Relaxed crystal structures

ThRuSe3 (Pnma), relaxed in r2SCAN+rVV10:
{"group": "Pnma", "cell": {"a": 7.433, "b": 9.351, "c": 6.183}, "sites": [["Th", "4c", 0.1157, 0.25, 0.9224], ["Ru", "4b", 0, 0, 0.5], ["Se", "4c", 0.4573, 0.25, 0.1422], ["Se", "8d", 0.3173, 0.0481, 0.648]]}

ThSeS (P4/nmm), relaxed in r2SCAN+rVV10:
{"group": "P4/nmm", "origin": 2, "cell": {"a": 4.403, "c": 7.489}, "sites": [["Th", "2c", 0.25, 0.25, 0.233], ["S", "2a", 0.75, 0.25, 0], ["Se", "2c", 0.25, 0.25, 0.6327]]}

Pt2ThSe4 (I41/a), relaxed in r2SCAN+rVV10:
{"group": "I4_1/a", "origin": 2, "cell": {"a": 7.147, "c": 12.536}, "sites": [["Th", "4b", 0, 0.25, 0.625], ["Pt", "8c", 0, 0, 0], ["Se", "16f", 0.2973, 0.1069, 0.0742]]}

ThSe3 (P21/m), relaxed in r2SCAN+rVV10:
{"group": "P2_1/m", "cell": {"a": 5.746, "b": 4.239, "c": 9.624, "beta": 97.33}, "sites": [["Th", "2e", 0.2839, 0.25, 0.6588], ["Se", "2e", 0.764, 0.25, 0.5612], ["Se", "2e", 0.4645, 0.25, 0.1666], ["Se", "2e", 0.8745, 0.25, 0.1563]]}

ThSeS (P21/m), relaxed in r2SCAN+rVV10:
{"group": "P2_1/m", "cell": {"a": 7.526, "b": 4.338, "c": 13.031, "beta": 89.86}, "sites": [["Th", "2e", 0.2685, 0.25, 0.0833], ["Th", "2e", 0.7696, 0.25, 0.2514], ["Th", "2e", 0.2688, 0.75, 0.4141], ["S", "2e", 0.6458, 0.25, 0.0446], ["S", "2e", 0.1374, 0.25, 0.2898], ["S", "2e", 0.5155, 0.25, 0.4088], ["Se", "2e", 0.9665, 0.75, 0.1136], ["Se", "2e", 0.4744, 0.75, 0.2143], ["Se", "2e", 0.8638, 0.75, 0.4165]]}

ThSeS (P21/c), relaxed in r2SCAN+rVV10:
{"group": "P2_1/c", "cell": {"a": 6.806, "b": 7.109, "c": 7.118, "beta": 100.5}, "sites": [["Th", "4e", 0.2762, 0.0579, 0.1975], ["S", "4e", 0.072, 0.3493, 0.3311], ["Se", "4e", 0.4267, 0.7622, 0.4888]]}
